Relaxed point defects in SnGe3Te4 (R3m)

Each is one defect in a periodic cell, named by the atoms that it adds and removes. Nearby atoms may have rearranged, and its site needn't be the most stable one. Unless it was free, the lattice is the bulk crystal's, which may come from another functional.

One Te vacancy (Ge18Sn6Te23, charge +2), loosely relaxed in r2SCAN+rVV10:
47
Lattice="0 -9.8076 -3.6896 0 0 11.0689 -12.7404 -2.4519 -3.6896" pbc="T T T"
Te -12.699 -7.372 -5.363
Te -10.668 -11.134 -5.341
Ge -4.288 -9.841 -3.935
Ge -10.567 -6.046 -3.877
Sn -8.548 -9.802 -3.702
Te -8.434 -4.964 -1.772
Te -6.371 -8.629 -1.668
Te -12.657 -4.936 -1.673
Te -2.071 -8.684 -1.645
Te -4.183 -4.886 -1.595
Te -6.355 -1.297 -1.643
Te -10.508 -8.636 -1.524
Ge -0.002 -7.428 -0.269
Ge -8.422 -7.318 -0.282
Ge -10.554 -3.756 -0.317
Ge -6.316 -3.675 -0.264
Ge -6.307 -10.968 -0.211
Ge -2.208 -3.607 -0.157
Sn -4.248 -7.349 -0.017
Ge -10.228 -10.812 0.11
Te -4.171 -2.469 1.95
Te -8.453 -9.816 2.025
Te -6.331 -6.128 2.034
Te -12.714 -9.775 2.108
Te -10.723 -6.198 2.141
Te -4.232 -9.706 2.225
Te -2.229 -6.162 2.175
Te -8.402 -2.358 2.216
Ge -4.274 -4.807 3.421
Ge -2.093 -1.292 3.397
Ge -10.642 -8.576 3.502
Ge -6.302 -8.441 3.491
Sn -8.519 -4.865 3.694
Sn -0.02 -4.866 3.703
Ge -2.455 -8.331 3.819
Te -4.264 -7.406 5.717
Te -10.597 -3.728 5.743
Te -6.464 -3.723 5.744
Te -8.502 -7.329 5.816
Te -2.102 -3.775 5.811
Ge -8.518 -2.427 7.112
Ge -2.141 -6.145 7.163
Ge -6.539 -6.031 7.212
Sn -0.049 -9.779 7.342
Ge -0.039 -2.834 7.416
Sn -4.318 -2.416 7.376
Te -2.191 -1.298 9.452

One Te vacancy (Ge18Sn6Te23, charge -2, atomic moments summing to 1.2 μB), loosely relaxed in r2SCAN+rVV10:
47
Lattice="0 -9.8076 -3.6896 0 0 11.0689 -12.7404 -2.4519 -3.6896" pbc="T T T"
Te -10.67 -11.06 -5.238
Te -12.594 -7.252 -5.159
Ge -12.63 -9.678 -3.819
Ge -4.105 -9.631 -3.806
Sn -8.418 -9.734 -3.739
Ge -10.437 -6.053 -3.642
Te -6.352 -8.754 -1.687
Te -10.54 -8.736 -1.673
Te -2.023 -8.615 -1.691
Te -12.733 -4.885 -1.553
Te -6.213 -1.261 -1.593
Te -8.4 -4.992 -1.549
Te -4.16 -4.833 -1.445
Ge -8.45 -7.377 -0.312
Sn -12.659 -7.456 -0.131
Sn -4.199 -7.369 -0.08
Ge -2.057 -3.535 -0.105
Ge -6.396 -3.564 -0.041
Ge -11.093 -3.314 0.203
Te -8.442 -2.488 1.943
Te -6.33 -6.285 2.032
Te -2.138 -6.27 2.007
Te -10.638 -6.177 2.033
Te -4.296 -2.63 1.999
Te -4.188 -9.75 2.248
Te -8.436 -9.71 2.376
Te -12.614 -9.632 2.369
Ge -1.852 -8.756 3.263
Ge -4.243 -4.985 3.405
Ge -6.395 -1.382 3.37
Sn -8.463 -4.837 3.55
Ge -1.995 -1.108 3.461
Sn -12.635 -12.222 3.654
Ge -6.328 -8.524 3.71
Ge -10.618 -8.343 3.784
Ge -0.404 -0.28 5.299
Te -1.965 -3.774 5.745
Te -10.445 -3.618 5.796
Te -6.385 -3.64 5.824
Te -8.313 -7.217 5.937
Te -4.094 -7.234 6.005
Ge -0.006 -2.231 6.883
Ge -8.42 -2.337 7.337
Ge -2.023 -6.001 7.421
Ge -6.361 -5.898 7.443
Sn -4.14 -2.446 7.364
Te -2.098 -1.235 9.458

One Te vacancy (Ge18Sn6Te23, charge +1, atomic moments summing to 0.4 μB), loosely relaxed in r2SCAN+rVV10:
47
Lattice="0 -9.8076 -3.6896 0 0 11.0689 -12.7404 -2.4519 -3.6896" pbc="T T T"
Te -10.677 -11.136 -5.352
Te -12.719 -7.359 -5.423
Ge -4.253 -9.84 -3.922
Ge -10.649 -6.106 -3.898
Sn -8.548 -9.826 -3.725
Te -6.393 -8.655 -1.657
Te -2.091 -8.689 -1.669
Te -8.431 -4.972 -1.727
Te -12.637 -4.941 -1.696
Te -4.189 -4.891 -1.59
Te -6.358 -1.319 -1.649
Te -10.507 -8.647 -1.532
Ge -8.436 -7.33 -0.253
Ge -10.578 -3.729 -0.303
Ge -6.299 -10.987 -0.179
Ge -0.011 -7.46 -0.181
Ge -6.321 -3.685 -0.246
Ge -2.17 -3.658 -0.163
Sn -4.266 -7.375 -0.032
Ge -10.281 -10.84 0.078
Te -8.48 -9.837 2.033
Te -6.329 -6.144 2.048
Te -4.139 -2.467 1.994
Te -12.697 -9.759 2.111
Te -10.723 -6.18 2.1
Te -2.222 -6.175 2.16
Te -8.391 -2.362 2.232
Te -4.233 -9.705 2.254
Ge -4.249 -4.812 3.437
Ge -2.045 -1.263 3.414
Ge -10.639 -8.525 3.497
Ge -6.33 -8.461 3.5
Sn -8.539 -4.886 3.682
Sn -0.019 -4.861 3.692
Ge -2.41 -8.344 3.809
Te -4.218 -7.412 5.737
Te -8.495 -7.341 5.828
Te -10.607 -3.756 5.759
Te -6.473 -3.74 5.759
Te -2.108 -3.733 5.756
Ge -2.106 -6.076 7.147
Ge -8.532 -2.426 7.143
Ge -6.532 -6.043 7.229
Sn -0.045 -9.768 7.338
Ge -0.037 -2.549 7.289
Sn -4.315 -2.426 7.36
Te -2.192 -1.328 9.468

One Te vacancy (Ge18Sn6Te23, charge -3, atomic moments summing to 0.6 μB), loosely relaxed in r2SCAN+rVV10:
47
Lattice="0 -9.8076 -3.6896 0 0 11.0689 -12.7404 -2.4519 -3.6896" pbc="T T T"
Te -10.653 -11.043 -5.255
Te -12.593 -7.231 -5.159
Ge -4.176 -9.699 -3.826
Ge -12.622 -9.635 -3.797
Sn -8.421 -9.75 -3.71
Ge -10.486 -6.068 -3.667
Te -10.512 -8.655 -1.682
Te -6.349 -8.718 -1.654
Te -2 -8.545 -1.626
Te -6.24 -1.272 -1.618
Te -8.32 -4.939 -1.549
Te -12.707 -4.845 -1.527
Te -4.142 -4.788 -1.393
Ge -8.42 -7.32 -0.28
Sn -12.648 -7.4 -0.122
Sn -4.213 -7.322 -0.011
Ge -6.359 -3.555 -0.015
Ge -2.078 -3.513 -0.042
Ge -10.994 -3.352 0.169
Te -2.106 -6.267 1.994
Te -10.646 -6.2 2.041
Te -8.45 -2.433 2.044
Te -6.348 -6.282 2.056
Te -4.222 -2.551 2.099
Te -4.117 -9.788 2.163
Te -12.654 -9.665 2.333
Te -8.446 -9.742 2.346
Ge -1.766 -8.796 3.24
Ge -4.202 -4.909 3.442
Ge -6.381 -1.332 3.432
Sn -8.484 -4.824 3.595
Ge -1.932 -1.007 3.572
Sn -12.674 -12.211 3.69
Ge -6.335 -8.552 3.653
Ge -10.669 -8.409 3.754
Ge -0.259 -0.285 5.344
Te -2.086 -3.833 5.629
Te -6.379 -3.7 5.744
Te -10.507 -3.659 5.767
Te -4.154 -7.311 5.946
Te -8.327 -7.249 5.908
Ge -0.06 -2.323 6.868
Ge -8.447 -2.408 7.248
Ge -2.117 -6.065 7.328
Sn -4.173 -2.471 7.32
Ge -6.388 -5.959 7.39
Te -2.133 -1.231 9.477

One Ge vacancy (Ge17Sn6Te24, charge -2), loosely relaxed in r2SCAN+rVV10:
47
Lattice="0 -9.8076 -3.6896 0 0 11.0689 -12.7404 -2.4519 -3.6896" pbc="T T T"
Te -10.682 -11.165 -5.362
Te -12.724 -7.443 -5.406
Ge -12.724 -9.791 -4.059
Ge -4.109 -9.858 -3.972
Ge -10.597 -6.23 -3.974
Sn -8.512 -9.857 -3.777
Te -2.106 -8.653 -1.712
Te -8.552 -4.977 -1.698
Te -4.296 -4.881 -1.718
Te -6.315 -1.331 -1.7
Te -12.663 -12.224 -1.553
Te -6.378 -8.658 -1.647
Te -10.515 -8.638 -1.637
Ge -6.418 -3.791 -0.373
Ge -8.421 -7.315 -0.25
Ge -10.505 -10.962 -0.121
Sn -4.259 -7.248 -0.127
Ge -10.789 -3.621 -0.065
Ge -6.37 -10.89 0.027
Te -6.299 -6.165 2.021
Te -8.519 -9.815 2.1
Te -10.716 -6.2 2.071
Te -2.161 -6.135 2.07
Te -12.728 -9.788 2.189
Te -4.247 -9.701 2.167
Te -8.376 -2.364 2.267
Te -4.219 -2.385 2.309
Te -0.078 -2.352 2.287
Ge -6.459 -8.531 3.448
Ge -12.737 -4.831 3.436
Sn -8.495 -4.927 3.639
Ge -4.138 -4.824 3.58
Ge -2.15 -8.569 3.678
Ge -10.858 -8.426 3.738
Sn -0.002 -4.918 3.662
Ge -2.199 -1.079 3.653
Te -10.537 -3.796 5.716
Te -2.11 -3.783 5.697
Te -8.457 -7.356 5.831
Te -4.226 -7.406 5.845
Te -6.412 -3.785 5.758
Ge -8.45 -2.392 7.127
Ge -2.154 -6.127 7.233
Sn -4.261 -2.412 7.309
Ge -6.301 -6.017 7.419
Te -2.142 -1.353 9.362
Sn -0.048 -0.1 10.955

One Sn vacancy (Ge18Sn5Te24, charge -2), loosely relaxed in r2SCAN+rVV10:
47
Lattice="0 -9.8076 -3.6896 0 0 11.0689 -12.7404 -2.4519 -3.6896" pbc="T T T"
Te -10.725 -11.091 -5.328
Te -12.732 -7.39 -5.326
Ge -4.235 -9.811 -3.961
Ge -10.626 -6.082 -3.956
Sn -8.59 -9.809 -3.708
Te -12.72 -4.829 -1.666
Te -10.55 -8.606 -1.606
Te -6.373 -8.643 -1.628
Te -2.016 -8.63 -1.618
Te -8.453 -4.914 -1.585
Te -4.216 -4.877 -1.563
Te -6.343 -1.281 -1.615
Ge -10.634 -10.976 -0.2
Ge -6.381 -11.007 -0.207
Ge -8.433 -7.312 -0.222
Ge -0.016 -7.318 -0.195
Ge -6.328 -3.654 -0.175
Ge -10.693 -3.624 -0.222
Ge -2.145 -3.576 -0.217
Sn -4.195 -7.339 0.007
Sn -12.737 -7.388 0.093
Te -12.719 -9.917 2.095
Te -8.491 -9.877 2.062
Te -4.269 -9.798 2.116
Te -10.636 -6.212 2.13
Te -6.383 -6.173 2.058
Te -2.173 -6.189 2.102
Te -12.738 -2.506 2.075
Te -4.202 -2.501 2.07
Te -8.495 -2.424 2.127
Ge -4.302 -4.897 3.442
Ge -10.708 -8.642 3.455
Ge -2.178 -8.565 3.509
Ge -6.397 -8.539 3.466
Ge -12.706 -4.882 3.509
Ge -2.032 -1.185 3.467
Sn -8.584 -4.792 3.854
Te -4.213 -7.396 5.758
Te -8.454 -7.345 5.814
Te -2.057 -3.752 5.827
Te -10.694 -3.697 5.775
Te -6.378 -3.721 5.795
Ge -2.015 -6.176 7.145
Ge -8.533 -2.492 7.107
Ge -6.385 -6.09 7.204
Sn -4.115 -2.341 7.541
Te -2.061 -1.203 9.501

One interstitial Ge atom (Ge19Sn6Te24, charge +2), relaxed in r2SCAN+rVV10:
49
Lattice="0 -9.8076 -3.6896 0 0 11.0689 -12.7404 -2.4519 -3.6896" pbc="T T T"
Te -12.582 -7.56 -5.384
Te -10.676 -11.207 -5.304
Ge -4.214 -9.72 -3.904
Ge -10.537 -6.112 -3.881
Sn -8.537 -9.881 -3.697
Te -12.674 -5.043 -1.86
Te -2.153 -8.788 -1.691
Te -6.535 -8.526 -1.665
Te -8.578 -5 -1.678
Te -4.234 -5.021 -1.651
Te -10.649 -8.688 -1.625
Te -6.336 -1.343 -1.587
Te -12.714 -12.233 -1.477
Ge -0.008 -7.477 -0.265
Ge -10.712 -3.8 -0.284
Ge -6.359 -3.745 -0.267
Ge -2.107 -3.691 -0.284
Ge -8.641 -7.3 -0.228
Ge -10.723 -10.963 -0.056
Ge -6.916 -10.632 -0.033
Sn -4.283 -7.419 0.001
Te -4.084 -2.771 1.541
Te -6.305 -6.194 2.034
Te -2.072 -6.241 2.011
Te -8.29 -9.832 2.149
Te -12.666 -9.734 2.161
Te -10.653 -6.107 2.19
Te -8.502 -2.409 2.266
Te -4.167 -9.657 2.439
Ge -2.18 -1.485 3.149
Ge -4.165 -4.934 3.281
Ge -12.695 -4.781 3.632
Sn -12.689 -12.186 3.669
Ge -10.785 -8.379 3.666
Ge -6.285 -8.419 3.663
Ge -1.986 -8.429 3.686
Sn -0.029 -4.863 3.661
Sn -8.437 -4.897 3.787
Ge -4.758 -1.984 4.247
Te -8.402 -7.403 5.847
Te -4.191 -7.331 5.833
Te -10.513 -3.758 5.789
Te -6.351 -3.737 5.922
Te -2.002 -3.658 5.897
Ge -8.42 -2.407 7.217
Ge -6.339 -6.223 7.291
Ge -2.084 -6.014 7.27
Sn -4.176 -2.41 7.563
Te -2.115 -1.26 9.5

One interstitial Ge atom (Ge19Sn6Te24, charge +1, atomic moments summing to 0.5 μB), relaxed in r2SCAN+rVV10:
49
Lattice="0 -9.8076 -3.6896 0 0 11.0689 -12.7404 -2.4519 -3.6896" pbc="T T T"
Te -10.686 -11.238 -5.357
Te -12.602 -7.59 -5.416
Ge -12.738 -9.948 -3.977
Ge -4.207 -9.753 -3.902
Ge -10.616 -6.131 -3.893
Sn -8.545 -9.91 -3.725
Te -12.646 -5.093 -1.963
Te -6.552 -8.446 -1.77
Te -2.17 -8.785 -1.703
Te -8.591 -5.028 -1.733
Te -10.662 -8.703 -1.646
Te -4.259 -5.075 -1.641
Te -6.338 -1.395 -1.591
Te -12.694 -12.204 -1.4
Ge -10.729 -3.852 -0.354
Ge -8.653 -7.32 -0.269
Ge -6.376 -3.806 -0.259
Ge -2.139 -3.748 -0.241
Ge -10.672 -10.946 -0.012
Ge -6.817 -10.501 -0.012
Sn -4.323 -7.509 -0.014
Te -4.115 -2.786 1.542
Te -2.118 -6.251 2.06
Te -6.283 -6.173 2.051
Te -8.245 -9.812 2.173
Te -12.664 -9.72 2.154
Te -10.622 -6.082 2.164
Te -8.395 -2.342 2.356
Te -4.151 -9.644 2.623
Ge -2.284 -1.465 3.149
Ge -4.194 -4.88 3.335
Ge -10.733 -8.357 3.637
Ge -12.662 -4.778 3.648
Sn -0.028 -4.838 3.623
Sn -12.711 -12.195 3.654
Ge -6.309 -8.362 3.748
Ge -1.968 -8.382 3.798
Sn -8.404 -4.853 3.803
Ge -4.662 -1.715 4.275
Te -8.475 -7.457 5.766
Te -10.522 -3.751 5.777
Te -4.233 -7.339 5.859
Te -6.269 -3.804 5.865
Te -1.991 -3.647 5.898
Ge -8.329 -2.451 7.159
Ge -6.466 -6.232 7.282
Ge -2.094 -6.013 7.255
Sn -4.179 -2.462 7.577
Te -2.133 -1.333 9.499

One interstitial Sn atom (Ge18Sn7Te24, charge +2), relaxed in r2SCAN+rVV10:
49
Lattice="0 -9.8076 -3.6896 0 0 11.0689 -12.7404 -2.4519 -3.6896" pbc="T T T"
Te -12.552 -7.596 -5.425
Te -10.687 -11.212 -5.277
Ge -12.737 -9.886 -3.937
Ge -4.199 -9.652 -3.915
Ge -10.53 -6.125 -3.916
Sn -8.595 -9.821 -3.622
Te -12.68 -5.097 -1.946
Te -2.159 -8.76 -1.72
Te -8.608 -5.06 -1.738
Te -4.212 -5.099 -1.73
Te -10.707 -8.686 -1.61
Te -6.519 -8.6 -1.633
Te -12.734 -12.233 -1.454
Te -6.383 -1.327 -1.541
Ge -2.065 -3.723 -0.359
Ge -10.715 -3.838 -0.321
Ge -6.353 -3.812 -0.332
Ge -8.65 -7.338 -0.243
Ge -10.713 -10.98 -0.052
Ge -6.864 -10.712 0.008
Sn -4.325 -7.431 0.031
Te -4.093 -2.796 1.342
Te -2.08 -6.227 2.036
Te -6.375 -6.148 1.959
Te -12.616 -9.722 2.115
Te -8.312 -9.788 2.163
Te -10.626 -6.087 2.164
Te -8.489 -2.416 2.258
Te -4.135 -9.619 2.52
Ge -2.148 -1.494 2.929
Ge -4.216 -4.92 3.118
Ge -10.686 -8.389 3.6
Ge -6.312 -8.362 3.637
Sn -12.686 -12.129 3.689
Sn -0.073 -4.799 3.729
Ge -12.664 -4.735 3.695
Ge -1.968 -8.406 3.755
Sn -8.468 -4.819 3.83
Sn -4.497 -2.234 4.357
Te -8.423 -7.432 5.811
Te -4.193 -7.268 5.805
Te -10.514 -3.72 5.818
Te -1.984 -3.644 6.001
Te -6.458 -3.77 6.092
Ge -6.366 -6.263 7.32
Ge -2.071 -6.047 7.303
Ge -8.468 -2.315 7.318
Sn -4.247 -2.336 7.725
Te -2.092 -1.23 9.494

Te in place of one Ge atom (Ge17Sn6Te25, charge +2), relaxed in r2SCAN+rVV10:
48
Lattice="0 -9.8076 -3.6896 0 0 11.0689 -12.7404 -2.4519 -3.6896" pbc="T T T"
Te -12.467 -7.532 -5.448
Te -10.638 -11.147 -5.306
Ge -12.707 -9.844 -3.953
Ge -4.236 -9.741 -3.953
Ge -10.537 -6.132 -3.932
Sn -8.477 -9.805 -3.758
Te -10.564 -8.656 -1.651
Te -2.059 -8.697 -1.668
Te -6.432 -8.656 -1.564
Te -6.32 -1.3 -1.646
Te -12.719 -12.24 -1.498
Te -8.567 -4.903 -1.456
Te -4.416 -4.882 -1.517
Ge -8.524 -7.357 -0.164
Te -2.256 -3.727 -0.246
Ge -10.672 -10.96 -0.135
Ge -6.49 -11.018 -0.114
Ge -10.724 -3.648 -0.102
Ge -6.568 -3.543 -0.059
Sn -4.194 -7.466 -0.029
Te -6.311 -6.227 2.007
Te -2.164 -6.184 1.966
Te -8.403 -9.832 2.114
Te -10.681 -6.179 2.085
Te -4.35 -2.454 2.093
Te -4.17 -9.732 2.203
Te -8.557 -2.38 2.167
Te -0.043 -2.393 2.154
Ge -4.255 -4.911 3.389
Ge -10.671 -8.512 3.543
Ge -6.391 -8.544 3.536
Ge -12.73 -4.839 3.544
Ge -2.222 -1.245 3.481
Ge -2.128 -8.531 3.585
Sn -8.478 -4.919 3.602
Sn -0.032 -4.931 3.569
Te -10.494 -3.753 5.718
Te -6.349 -3.72 5.742
Te -8.384 -7.313 5.806
Te -4.208 -7.318 5.815
Te -1.997 -3.732 5.795
Te -0.036 -7.263 5.923
Ge -6.33 -6.083 7.171
Ge -8.428 -2.421 7.152
Ge -2.14 -6.072 7.263
Sn -12.706 -2.498 7.283
Sn -4.175 -2.467 7.318
Te -2.181 -1.084 9.275

Te in place of one Ge atom (Ge17Sn6Te25, charge +1, atomic moments summing to 0.6 μB), relaxed in r2SCAN+rVV10:
48
Lattice="0 -9.8076 -3.6896 0 0 11.0689 -12.7404 -2.4519 -3.6896" pbc="T T T"
Te -12.506 -7.487 -5.432
Te -10.64 -11.154 -5.323
Ge -12.707 -9.825 -3.978
Ge -4.161 -9.777 -3.97
Ge -10.537 -6.128 -3.921
Sn -8.47 -9.812 -3.756
Te -10.56 -8.651 -1.66
Te -2.068 -8.687 -1.694
Te -6.297 -1.291 -1.66
Te -6.439 -8.67 -1.582
Te -12.736 -12.233 -1.514
Te -8.578 -4.909 -1.477
Te -4.445 -4.863 -1.523
Ge -8.513 -7.347 -0.174
Ge -10.677 -10.952 -0.148
Ge -6.517 -10.988 -0.088
Te -2.299 -3.748 -0.112
Ge -10.74 -3.634 -0.109
Ge -6.546 -3.559 -0.1
Sn -4.211 -7.433 -0.043
Te -6.321 -6.224 2.002
Te -2.161 -6.235 2.001
Te -8.41 -9.861 2.097
Te -10.672 -6.196 2.067
Te -4.358 -2.474 2.114
Te -4.182 -9.726 2.198
Te -8.566 -2.38 2.184
Te -0.064 -2.412 2.162
Ge -4.244 -4.94 3.402
Ge -6.381 -8.564 3.502
Ge -12.713 -4.826 3.51
Ge -2.223 -1.227 3.487
Ge -10.691 -8.491 3.573
Sn -0.054 -4.954 3.577
Sn -8.492 -4.926 3.611
Ge -2.14 -8.564 3.677
Te -10.49 -3.754 5.725
Te -6.315 -3.744 5.718
Te -8.373 -7.306 5.848
Te -4.197 -7.329 5.834
Te -1.994 -3.718 5.756
Te -0.029 -7.251 5.932
Ge -8.402 -2.438 7.137
Ge -6.306 -6.06 7.193
Ge -2.121 -6.044 7.258
Sn -12.728 -2.502 7.277
Sn -4.168 -2.431 7.314
Te -2.136 -1.065 9.206

Te in place of one Sn atom (Ge18Sn5Te25, charge +2), relaxed in r2SCAN+rVV10:
48
Lattice="0 -9.8076 -3.6896 0 0 11.0689 -12.7404 -2.4519 -3.6896" pbc="T T T"
Te -10.656 -11.13 -5.409
Ge -4.251 -9.786 -3.885
Sn -8.534 -9.829 -3.773
Ge -10.691 -6.115 -3.833
Te -2.089 -8.677 -1.716
Te -10.575 -8.654 -1.624
Te -6.449 -8.721 -1.65
Te -0.006 -4.956 -1.555
Te -12.704 -4.858 -1.614
Te -8.46 -4.944 -1.567
Te -6.336 -1.335 -1.619
Te -4.24 -4.879 -1.48
Ge -0.02 -7.379 -0.262
Ge -8.486 -7.343 -0.212
Ge -10.618 -3.649 -0.238
Ge -10.662 -10.981 -0.135
Ge -6.374 -11.006 -0.119
Sn -4.254 -7.397 -0.092
Ge -6.394 -3.652 -0.135
Ge -2.137 -3.674 -0.115
Te -6.317 -6.227 2.047
Te -2.163 -6.24 2.024
Te -8.435 -9.812 2.143
Te -12.677 -9.574 2.093
Te -10.663 -6.177 2.072
Te -12.72 -2.476 2.142
Te -4.203 -2.487 2.126
Te -4.229 -9.722 2.23
Te -8.49 -2.369 2.233
Te -12.708 -12.053 3.428
Ge -10.528 -8.48 3.55
Ge -4.225 -4.895 3.458
Ge -2.1 -1.199 3.452
Ge -6.366 -8.514 3.571
Ge -2.12 -8.541 3.55
Sn -8.492 -4.878 3.632
Sn -0.018 -4.894 3.58
Te -10.515 -3.788 5.681
Te -2.103 -3.749 5.737
Te -6.393 -3.785 5.775
Te -4.251 -7.373 5.867
Te -8.481 -7.307 5.912
Ge -2.198 -6.049 7.229
Ge -8.46 -2.405 7.167
Ge -0.011 -2.419 7.174
Ge -6.401 -6.075 7.283
Sn -4.247 -2.421 7.34
Te -2.215 -1.372 9.413

Te in place of one Sn atom (Ge18Sn5Te25, charge +1, atomic moments summing to 0.6 μB), loosely relaxed in r2SCAN+rVV10:
48
Lattice="0 -9.8076 -3.6896 0 0 11.0689 -12.7404 -2.4519 -3.6896" pbc="T T T"
Te -10.681 -11.173 -5.418
Ge -4.246 -9.747 -3.897
Sn -8.549 -9.834 -3.756
Ge -10.705 -6.171 -3.846
Te -2.079 -8.715 -1.773
Te -6.432 -8.719 -1.664
Te -12.727 -4.9 -1.673
Te -10.571 -8.626 -1.587
Te -8.486 -4.96 -1.575
Te -0.018 -4.991 -1.613
Te -6.357 -1.325 -1.617
Te -12.725 -12.222 -1.527
Te -4.275 -4.866 -1.486
Ge -0.037 -7.423 -0.319
Ge -10.69 -3.713 -0.259
Ge -8.484 -7.362 -0.212
Ge -6.391 -10.989 -0.097
Ge -10.683 -10.939 -0.086
Sn -4.215 -7.404 -0.105
Ge -6.413 -3.658 -0.132
Ge -2.136 -3.687 -0.147
Te -12.728 -9.586 1.957
Te -8.44 -9.79 2.148
Te -6.276 -6.191 2.058
Te -2.138 -6.188 2.05
Te -10.653 -6.144 2.086
Te -4.208 -2.48 2.117
Te -4.235 -9.703 2.248
Te -8.485 -2.363 2.259
Ge -2.081 -1.239 3.419
Ge -10.666 -8.517 3.468
Ge -4.182 -4.874 3.474
Ge -6.351 -8.495 3.583
Ge -2.111 -8.484 3.574
Sn -8.449 -4.891 3.628
Sn -0.008 -4.857 3.697
Te -10.48 -3.828 5.7
Te -6.393 -3.754 5.816
Te -2.094 -3.701 5.767
Te -8.488 -7.31 5.922
Te -4.253 -7.34 5.868
Ge -2.104 -6.058 7.173
Te -12.641 -2.491 7.186
Ge -8.438 -2.361 7.196
Ge 0 -2.365 7.191
Ge -6.434 -6.058 7.317
Sn -4.242 -2.394 7.363
Te -2.187 -1.358 9.401

Ge in place of one Te atom (Ge19Sn6Te23, charge -2), relaxed in r2SCAN+rVV10:
48
Lattice="0 -9.8076 -3.6896 0 0 11.0689 -12.7404 -2.4519 -3.6896" pbc="T T T"
Te -10.69 -11.084 -5.332
Te -12.703 -7.318 -5.279
Ge -4.278 -9.765 -3.857
Ge -12.714 -9.733 -3.886
Ge -10.629 -6.062 -3.866
Sn -8.515 -9.802 -3.738
Te -10.539 -8.702 -1.652
Te -6.333 -1.307 -1.669
Te -6.372 -8.732 -1.644
Te -2.03 -8.613 -1.628
Te -12.728 -4.877 -1.536
Te -8.449 -4.912 -1.496
Te -4.22 -4.818 -1.491
Ge -10.863 -11.223 -0.437
Ge -8.421 -7.298 -0.214
Sn -12.723 -7.397 -0.106
Sn -4.237 -7.335 -0.052
Ge -6.391 -3.617 -0.124
Ge -2.123 -3.575 -0.145
Ge -10.999 -3.417 0.056
Ge -12.735 -2.576 1.851
Te -6.361 -6.271 1.998
Te -2.146 -6.26 2.009
Te -10.698 -6.239 2.026
Te -4.172 -9.803 2.078
Te -8.519 -2.455 2.117
Te -8.466 -9.807 2.215
Te -4.226 -2.49 2.197
Ge -1.869 -8.753 3.252
Ge -6.341 -8.577 3.523
Ge -4.231 -4.886 3.455
Ge -6.37 -1.256 3.539
Ge -10.739 -8.538 3.59
Sn -8.536 -4.941 3.603
Ge -1.81 -0.99 3.72
Te -2.105 -3.805 5.655
Te -10.547 -3.709 5.707
Te -6.409 -3.754 5.754
Te -8.445 -7.275 5.921
Te -0.025 -7.304 5.865
Te -4.266 -7.323 5.98
Ge -0.021 -2.287 6.927
Ge -8.462 -2.417 7.196
Ge -2.143 -6.068 7.277
Sn -4.213 -2.451 7.289
Ge -6.461 -5.993 7.404
Te -2.193 -1.26 9.432
Sn 0 -0.002 10.998

Sn in place of one Te atom (Ge18Sn7Te23, charge -2), relaxed in r2SCAN+rVV10:
48
Lattice="0 -9.8076 -3.6896 0 0 11.0689 -12.7404 -2.4519 -3.6896" pbc="T T T"
Te -10.684 -11.081 -5.354
Te -12.708 -7.332 -5.241
Ge -12.722 -9.803 -3.921
Ge -4.272 -9.779 -3.876
Ge -10.619 -6.095 -3.856
Sn -8.516 -9.811 -3.739
Te -6.369 -8.712 -1.652
Te -2.044 -8.607 -1.677
Te -6.332 -1.31 -1.661
Te -10.531 -8.656 -1.648
Te -8.442 -4.92 -1.531
Te -4.229 -4.833 -1.494
Ge -10.712 -11.082 -0.313
Ge -8.438 -7.293 -0.233
Sn -4.24 -7.348 -0.054
Ge -6.401 -3.643 -0.139
Ge -2.132 -3.598 -0.13
Ge -10.973 -3.422 0.021
Te -10.669 -6.248 2.006
Te -6.349 -6.247 2.014
Te -2.168 -6.223 2.031
Te -12.739 -9.781 2.12
Te -4.231 -9.777 2.131
Te -8.487 -9.821 2.178
Te -4.206 -2.477 2.175
Te -8.459 -2.424 2.152
Te -0.006 -2.392 2.168
Ge -2.03 -8.632 3.393
Ge -10.695 -8.57 3.547
Ge -6.391 -8.582 3.53
Ge -4.227 -4.875 3.452
Ge -6.339 -1.24 3.543
Sn -8.522 -4.927 3.601
Sn -0.001 -4.92 3.593
Ge -1.883 -1 3.643
Sn -0.007 -0.022 5.643
Te -2.095 -3.81 5.669
Te -10.557 -3.745 5.71
Te -6.41 -3.761 5.752
Te -8.443 -7.295 5.898
Te -4.251 -7.339 5.941
Ge -0.004 -2.413 6.974
Ge -2.124 -6.108 7.242
Ge -8.478 -2.447 7.176
Sn -4.226 -2.449 7.301
Ge -6.438 -6.029 7.366
Te -2.185 -1.287 9.433
Sn -0.001 -0.007 10.977
